Relaxed structures from a DFT study of the reaction GaCl3(g) + H* → GaCl2* + HCl(g) (exchange with a surface group; the two bonds swap partners) at a surface Ge atom next to Ge on H-covered Si(001)-2×1

They can include metastable forms and reference structures, such as a clean host or a free molecule. Learned potentials proposed many of the starting structures, and made any amorphous part.

A slab (Cl3GaGe2H48Si110), relaxed in r2SCAN+rVV10 with the first 64 atoms held:
164
Lattice="15.3748 0 0 0 15.3748 0 0 0 25" pbc="T T F"
H 1.922 0.789 6
H 5.766 0.789 6
H 9.609 0.789 6
H 13.453 0.789 6
H 1.922 3.055 6
H 5.766 3.055 6
H 9.609 3.055 6
H 13.453 3.055 6
H 1.922 4.633 6
H 5.766 4.633 6
H 9.609 4.633 6
H 13.453 4.633 6
H 1.922 6.899 6
H 5.766 6.899 6
H 9.609 6.899 6
H 13.453 6.899 6
H 1.922 8.476 6
H 5.766 8.476 6
H 9.609 8.476 6
H 13.453 8.476 6
H 1.922 10.742 6
H 5.766 10.742 6
H 9.609 10.742 6
H 13.453 10.742 6
H 1.922 12.32 6
H 5.766 12.32 6
H 9.609 12.32 6
H 13.453 12.32 6
H 1.922 14.586 6
H 5.766 14.586 6
H 9.609 14.586 6
H 13.453 14.586 6
Si 1.922 1.922 6.968
Si 5.766 1.922 6.968
Si 9.609 1.922 6.968
Si 13.453 1.922 6.968
Si 1.922 5.766 6.968
Si 5.766 5.766 6.968
Si 9.609 5.766 6.968
Si 13.453 5.766 6.968
Si 1.922 9.609 6.968
Si 5.766 9.609 6.968
Si 9.609 9.609 6.968
Si 13.453 9.609 6.968
Si 1.922 13.453 6.968
Si 5.766 13.453 6.968
Si 9.609 13.453 6.968
Si 13.453 13.453 6.968
Si 0 1.922 8.327
Si 3.844 1.922 8.327
Si 7.687 1.922 8.327
Si 11.531 1.922 8.327
Si 0 5.766 8.327
Si 3.844 5.766 8.327
Si 7.687 5.766 8.327
Si 11.531 5.766 8.327
Si 0 9.609 8.327
Si 3.844 9.609 8.327
Si 7.687 9.609 8.327
Si 11.531 9.609 8.327
Si 0 13.453 8.327
Si 3.844 13.453 8.327
Si 7.687 13.453 8.327
Si 11.531 13.453 8.327
Si 3.878 0 9.684
Si 7.652 0 9.684
Si 11.565 0 9.681
Si 15.345 0 9.681
Si 3.876 3.843 9.684
Si 7.65 3.845 9.687
Si 11.562 3.843 9.681
Si 15.348 3.842 9.679
Si 3.878 7.687 9.689
Si 7.652 7.687 9.691
Si 11.559 7.687 9.687
Si 15.346 7.687 9.684
Si 3.876 11.532 9.684
Si 7.65 11.53 9.687
Si 11.562 11.532 9.681
Si 15.348 11.533 9.679
Si 1.923 0 10.957
Si 9.611 0 10.952
Si 1.923 3.844 10.959
Si 9.608 3.84 10.957
Si 1.924 7.687 10.966
Si 9.605 7.687 10.97
Si 1.923 11.53 10.959
Si 9.608 11.534 10.957
Si 5.765 0 11.13
Si 13.456 0 11.117
Si 5.76 3.844 11.132
Si 13.457 3.833 11.11
Si 5.766 7.687 11.142
Si 13.453 7.687 11.119
Si 5.76 11.531 11.132
Si 13.457 11.542 11.11
Si 1.923 1.921 12.272
Si 9.612 1.918 12.271
Si 1.927 5.763 12.279
Si 9.609 5.759 12.284
Si 1.927 9.612 12.279
Si 9.609 9.616 12.284
Si 1.923 13.454 12.272
Si 9.612 13.457 12.271
Si 5.762 1.922 12.534
Si 13.459 1.917 12.518
Si 5.743 5.761 12.546
Si 13.465 5.751 12.501
Si 5.743 9.613 12.545
Si 13.465 9.624 12.501
Si 5.762 13.453 12.534
Si 13.459 13.458 12.518
Si 11.45 5.719 13.745
Si 11.45 9.656 13.745
Si 0.108 1.919 13.763
Si 3.729 1.923 13.772
Si 7.802 1.913 13.766
Si 11.431 1.91 13.756
Si 7.78 5.696 13.775
Si 0.101 5.757 13.754
Si 3.719 5.767 13.802
Si 0.101 9.618 13.754
Si 3.719 9.608 13.802
Si 7.78 9.679 13.775
Si 0.108 13.455 13.763
Si 3.729 13.452 13.772
Si 7.802 13.461 13.766
Si 11.431 13.465 13.756
Ge 8.473 7.687 14.888
Si 0.714 0 14.986
Si 3.122 0 14.99
Si 8.412 0 14.989
Si 10.82 0 14.985
Si 0.704 3.841 14.984
Si 3.11 3.835 15.003
Si 8.432 3.807 15.013
Si 10.836 3.821 14.988
Si 0.675 7.687 14.966
Si 3.073 7.688 15.007
Ge 10.951 7.687 14.995
Si 0.704 11.534 14.984
Si 3.11 11.54 15.002
Si 8.431 11.568 15.013
Si 10.836 11.554 14.988
H 0.173 0 16.377
H 3.656 0 16.383
H 7.875 0 16.382
H 11.363 0 16.375
H 0.155 3.842 16.372
H 3.623 3.808 16.401
H 7.913 3.795 16.408
H 11.386 3.829 16.375
H 0.125 7.687 16.354
H 3.519 7.689 16.421
H 0.156 11.533 16.372
H 11.385 11.547 16.375
H 3.624 11.567 16.401
H 7.912 11.579 16.407
H 8.076 7.688 16.456
H 11.405 7.687 16.459
Cl 5.74 5.862 17.118
Cl 5.742 9.51 17.13
Ga 6.751 7.684 17.631
Cl 7.913 7.677 19.414

A slab (Cl2GaGe2H47Si110), relaxed in r2SCAN+rVV10 with the first 64 atoms held:
162
Lattice="15.3748 0 0 0 15.3748 0 0 0 25" pbc="T T F"
H 1.922 0.789 6
H 5.766 0.789 6
H 9.609 0.789 6
H 13.453 0.789 6
H 1.922 3.055 6
H 5.766 3.055 6
H 9.609 3.055 6
H 13.453 3.055 6
H 1.922 4.633 6
H 5.766 4.633 6
H 9.609 4.633 6
H 13.453 4.633 6
H 1.922 6.899 6
H 5.766 6.899 6
H 9.609 6.899 6
H 13.453 6.899 6
H 1.922 8.476 6
H 5.766 8.476 6
H 9.609 8.476 6
H 13.453 8.476 6
H 1.922 10.742 6
H 5.766 10.742 6
H 9.609 10.742 6
H 13.453 10.742 6
H 1.922 12.32 6
H 5.766 12.32 6
H 9.609 12.32 6
H 13.453 12.32 6
H 1.922 14.586 6
H 5.766 14.586 6
H 9.609 14.586 6
H 13.453 14.586 6
Si 1.922 1.922 6.968
Si 5.766 1.922 6.968
Si 9.609 1.922 6.968
Si 13.453 1.922 6.968
Si 1.922 5.766 6.968
Si 5.766 5.766 6.968
Si 9.609 5.766 6.968
Si 13.453 5.766 6.968
Si 1.922 9.609 6.968
Si 5.766 9.609 6.968
Si 9.609 9.609 6.968
Si 13.453 9.609 6.968
Si 1.922 13.453 6.968
Si 5.766 13.453 6.968
Si 9.609 13.453 6.968
Si 13.453 13.453 6.968
Si 0 1.922 8.327
Si 3.844 1.922 8.327
Si 7.687 1.922 8.327
Si 11.531 1.922 8.327
Si 0 5.766 8.327
Si 3.844 5.766 8.327
Si 7.687 5.766 8.327
Si 11.531 5.766 8.327
Si 0 9.609 8.327
Si 3.844 9.609 8.327
Si 7.687 9.609 8.327
Si 11.531 9.609 8.327
Si 0 13.453 8.327
Si 3.844 13.453 8.327
Si 7.687 13.453 8.327
Si 11.531 13.453 8.327
Si 3.876 0 9.684
Si 7.653 0 9.684
Si 11.565 0 9.683
Si 15.343 0 9.684
Si 3.874 3.843 9.683
Si 7.654 3.844 9.684
Si 11.566 3.843 9.682
Si 15.345 3.844 9.684
Si 3.876 7.687 9.685
Si 7.655 7.687 9.686
Si 11.563 7.687 9.686
Si 15.342 7.687 9.686
Si 3.875 11.532 9.683
Si 7.654 11.531 9.684
Si 11.565 11.532 9.683
Si 15.343 11.532 9.682
Si 1.922 0.001 10.959
Si 9.61 -0.001 10.955
Si 1.923 3.846 10.961
Si 9.612 3.838 10.954
Si 1.922 7.686 10.961
Si 9.609 7.686 10.964
Si 1.921 11.533 10.958
Si 9.61 11.534 10.957
Si 5.764 0 11.125
Si 13.454 0 11.125
Si 5.762 3.84 11.123
Si 13.455 3.841 11.123
Si 5.766 7.686 11.128
Si 13.451 7.688 11.129
Si 5.763 11.535 11.123
Si 13.454 11.536 11.122
Si 1.923 1.923 12.276
Si 9.61 1.918 12.272
Si 1.927 5.766 12.281
Si 9.613 5.758 12.273
Si 1.92 9.611 12.273
Si 9.614 9.613 12.276
Si 1.922 13.454 12.274
Si 9.609 13.454 12.274
Si 5.762 1.921 12.529
Si 13.456 1.921 12.527
Si 5.753 5.76 12.526
Si 13.459 5.761 12.525
Si 5.755 9.613 12.524
Si 13.457 9.616 12.524
Si 5.763 13.454 12.528
Si 13.454 13.454 12.528
Si 7.788 5.72 13.746
Si 0.11 1.923 13.769
Si 3.733 1.925 13.772
Si 7.796 1.913 13.763
Si 11.423 1.914 13.763
Si 11.428 5.733 13.762
Si 0.111 5.764 13.769
Si 3.734 5.767 13.785
Si 0.109 9.613 13.767
Si 3.728 9.612 13.77
Si 11.428 9.646 13.765
Si 7.79 9.651 13.753
Si 0.11 13.454 13.768
Si 3.733 13.455 13.769
Si 7.796 13.459 13.764
Si 11.422 13.46 13.767
Si 0.718 0.001 14.989
Si 3.126 0.002 14.99
Si 8.405 -0.001 14.988
Si 10.813 0.001 14.988
Si 0.718 3.843 14.992
Si 3.127 3.843 15.001
Si 8.405 3.824 14.993
Si 10.813 3.825 14.99
Si 0.711 7.69 14.986
Si 3.119 7.694 14.995
Ge 8.373 7.679 14.983
Ge 10.872 7.69 15.022
Si 0.717 11.533 14.989
Si 3.125 11.534 14.989
Si 8.402 11.55 14.998
Si 10.811 11.55 14.998
H 0.18 0 16.381
H 3.662 0 16.383
H 7.866 -0.001 16.38
H 11.352 0.002 16.38
H 0.176 3.843 16.382
H 3.659 3.836 16.394
H 7.869 3.832 16.384
H 11.353 3.831 16.382
H 0.172 7.691 16.378
H 3.639 7.713 16.391
H 0.179 11.532 16.381
H 3.661 11.533 16.382
H 7.854 11.54 16.385
H 11.353 11.543 16.388
H 11.391 7.689 16.466
Ga 7.42 7.626 17.174
Cl 5.978 6.131 17.723
Cl 7.858 9.008 18.745
